Relaxed crystal structures

MoNS (R-3m), relaxed in r2SCAN+rVV10:
{"group": "R-3m", "cell": {"a": 3.033, "c": 30.47}, "sites": [["N", "6c", 0, 0, 0.0227], ["Mo", "6c", 0, 0, 0.2709], ["S", "6c", 0, 0, 0.115]]}

MoNS (P63/mmc), relaxed in r2SCAN+rVV10:
{"group": "P6_3/mmc", "cell": {"a": 3.03, "c": 20.368}, "sites": [["N", "4f", "1/3", "2/3", 0.2155], ["Mo", "4f", "1/3", "2/3", 0.6559], ["S", "4f", "1/3", "2/3", 0.0775]]}

MoNS (R-3m), relaxed in r2SCAN+rVV10:
{"group": "R-3m", "cell": {"a": 3.033, "c": 30.809}, "sites": [["N", "6c", 0, 0, 0.0225], ["Mo", "6c", 0, 0, 0.3951], ["S", "6c", 0, 0, 0.1137]]}
